Relaxed point defects in Ir2GaAl (Fm-3m)

Each is one defect in a periodic cell, named by the atoms that it adds and removes. Nearby atoms may have rearranged, and its site needn't be the most stable one. Unless it was free, the lattice is the bulk crystal's, which may come from another functional.

One Ir vacancy (Al16Ga16Ir31), relaxed in r2SCAN:
63
Lattice="-6.0172 6.0172 -6.0172 6.0172 6.0172 -6.0172 6.0172 -6.0172 -6.0172" pbc="T T T"
Al 3.016 3.016 -15.038
Ga 6.019 3.017 -15.044
Ga 3.017 6.019 -15.044
Ir 4.515 1.518 -13.541
Ir 1.518 4.515 -13.541
Ir 4.515 4.515 -13.541
Al 2.962 0.046 -11.988
Ga 6.009 0.001 -12.033
Al 0.046 2.962 -11.988
Al 6.012 3.016 -12.041
Ga 0.001 6.009 -12.033
Al 3.016 6.012 -12.041
Ga 0.126 0.126 -11.908
Ga 2.882 2.882 -11.908
Ir 4.515 -1.507 -10.517
Ir 4.538 1.504 -10.53
Ir 7.521 1.504 -10.53
Ir 10.505 1.504 -10.53
Ir -1.507 4.515 -10.517
Ir 1.504 4.538 -10.53
Ir 4.515 4.515 -10.544
Ir 1.504 7.521 -10.53
Ir 1.504 10.505 -10.53
Ga 2.882 0.126 -9.152
Ga 0.126 2.882 -9.152
Al 0.046 0.046 -9.072
Al 2.962 2.962 -9.072
Al 3.016 -3.003 -9.019
Ga 6.019 -3.01 -9.018
Al 6.012 -0.007 -9.019
Al -3.003 3.016 -9.019
Ga 6.009 3.007 -9.027
Ga -3.01 6.019 -9.018
Al -0.007 6.012 -9.019
Ga 3.007 6.009 -9.027
Al 6.01 6.01 -9.02
Ir 1.518 -1.507 -7.519
Ir 4.515 -1.506 -7.52
Ir -1.507 1.518 -7.519
Ir 1.504 1.504 -7.497
Ir 4.515 1.491 -7.519
Ir 7.521 1.504 -7.521
Ir -1.506 4.515 -7.52
Ir 1.491 4.515 -7.519
Ir 4.511 4.511 -7.523
Ir 7.508 4.51 -7.524
Ir 1.504 7.521 -7.521
Ir 4.51 7.508 -7.524
Ga 3.017 -3.01 -6.016
Ga 0.001 0.001 -6.025
Al 3.016 -0.007 -6.023
Ga -3.01 3.017 -6.016
Al -0.007 3.016 -6.023
Ga 3.007 3.007 -6.025
Al 6.01 3.014 -6.024
Al 3.014 6.01 -6.024
Ir 1.504 -1.504 -4.513
Ir -1.504 1.504 -4.513
Ir 1.504 1.504 -4.513
Ir 4.513 1.504 -4.513
Ir 1.504 4.513 -4.513
Ir 4.51 4.51 -4.526
Ir 1.504 1.504 -1.529

One Ga vacancy (Al16Ga15Ir32), relaxed in r2SCAN:
63
Lattice="-6.0172 6.0172 -6.0172 6.0172 6.0172 -6.0172 6.0172 -6.0172 -6.0172" pbc="T T T"
Ir 4.515 4.515 -13.533
Ga 2.997 2.997 -12.034
Al 6.017 3.009 -12.034
Al 3.009 6.017 -12.034
Ir 1.51 1.51 -10.524
Ir 4.518 1.502 -10.533
Ir 7.516 1.502 -10.533
Ir 1.502 4.518 -10.533
Ir 4.515 4.515 -10.536
Ir 1.502 7.516 -10.533
Al 0 0 -9.103
Ga 2.997 0 -9.037
Al 6.017 0 -9.026
Ga 9.037 0 -9.037
Ga 0 2.997 -9.037
Al 3.009 3.009 -9.026
Ga 6.017 3.02 -9.015
Al 0 6.017 -9.026
Ga 3.02 6.017 -9.015
Ga 0 9.037 -9.037
Ir 1.502 -1.502 -7.516
Ir 4.515 -1.499 -7.519
Ir 7.519 -1.499 -7.519
Ir -1.502 1.502 -7.516
Ir 1.502 1.502 -7.516
Ir 4.515 1.499 -7.519
Ir 7.519 1.499 -7.519
Ir -1.499 4.515 -7.519
Ir 1.499 4.515 -7.519
Ir 4.507 4.507 -7.527
Ir -1.499 7.519 -7.519
Ir 1.499 7.519 -7.519
Al 6.017 -3.086 -6.017
Ga 3.02 -3.02 -6.017
Ga 0 0 -6.017
Al 3.009 0 -6.017
Ga 6.017 0 -6.017
Ga -3.02 3.02 -6.017
Al 0 3.009 -6.017
Ga 3.02 3.02 -6.017
Al 6.017 3.086 -6.017
Al -3.086 6.017 -6.017
Ga 0 6.017 -6.017
Al 3.086 6.017 -6.017
Ir 4.507 -4.507 -4.507
Ir 1.502 -1.502 -4.518
Ir 4.515 -1.499 -4.515
Ir -1.502 1.502 -4.518
Ir 1.502 1.502 -4.518
Ir 4.515 1.499 -4.515
Ir -4.507 4.507 -4.507
Ir -1.499 4.515 -4.515
Ir 1.499 4.515 -4.515
Ir 4.507 4.507 -4.507
Al 3.009 -3.009 -3.009
Ga 2.997 0 -2.997
Al -3.009 3.009 -3.009
Ga 0 2.997 -2.997
Al 3.009 3.009 -3.009
Al 0 0 -2.932
Ir 1.51 -1.51 -1.51
Ir -1.51 1.51 -1.51
Ir 1.51 1.51 -1.51

One Al vacancy (Al15Ga16Ir32), relaxed in r2SCAN:
63
Lattice="-6.0172 6.0172 -6.0172 6.0172 6.0172 -6.0172 6.0172 -6.0172 -6.0172" pbc="T T T"
Ir 4.506 4.506 -13.544
Al 3.009 0.002 -12.033
Al 0.002 3.009 -12.033
Al 6.016 3.009 -12.033
Al 3.009 6.016 -12.033
Ga 3.009 3.009 -11.932
Ir 1.477 1.477 -10.557
Ir 4.54 1.477 -10.557
Ir 1.477 4.54 -10.557
Ir 4.54 4.54 -10.557
Ir 7.527 1.511 -10.524
Ir 1.511 7.527 -10.524
Al 0.002 0.002 -9.026
Al 6.016 0.002 -9.026
Ga 9.026 0 -9.026
Ga 3.009 0.102 -9.026
Ga 0.102 3.009 -9.026
Ga 5.915 3.009 -9.026
Ga 3.009 5.915 -9.026
Al 0.002 6.016 -9.026
Al 6.016 6.016 -9.026
Ga 0 9.026 -9.026
Ir 1.511 -1.51 -7.528
Ir 4.506 -1.51 -7.528
Ir 7.528 -1.511 -7.527
Ir -1.51 1.511 -7.528
Ir 1.477 1.477 -7.494
Ir 4.54 1.477 -7.494
Ir 7.527 1.511 -7.528
Ir -1.51 4.506 -7.528
Ir 1.477 4.54 -7.494
Ir 4.54 4.54 -7.494
Ir -1.511 7.528 -7.527
Ir 1.511 7.527 -7.528
Ga 3.009 3.009 -6.119
Ga 3.009 -3.009 -6.017
Ga 0 0 -6.017
Al 3.009 0.002 -6.019
Ga 6.017 0 -6.017
Ga -3.009 3.009 -6.017
Al 0.002 3.009 -6.019
Al 6.016 3.009 -6.019
Ga 0 6.017 -6.017
Al 3.009 6.016 -6.019
Ir 4.508 -4.506 -4.506
Ir 1.51 -1.511 -4.506
Ir 4.508 -1.511 -4.506
Ir -1.511 1.51 -4.506
Ir 1.511 1.511 -4.508
Ir 4.506 1.511 -4.508
Ir -4.506 4.508 -4.506
Ir -1.511 4.508 -4.506
Ir 1.511 4.506 -4.508
Ir 4.506 4.506 -4.508
Al 3.009 -3.009 -3.009
Ga 3.009 0 -3.009
Al -3.009 3.009 -3.009
Ga 0 3.009 -3.009
Al 3.009 3.009 -3.009
Ir 1.51 -1.511 -1.511
Ir -1.511 1.51 -1.511
Ir 1.511 1.511 -1.51
Ga 0 0 0
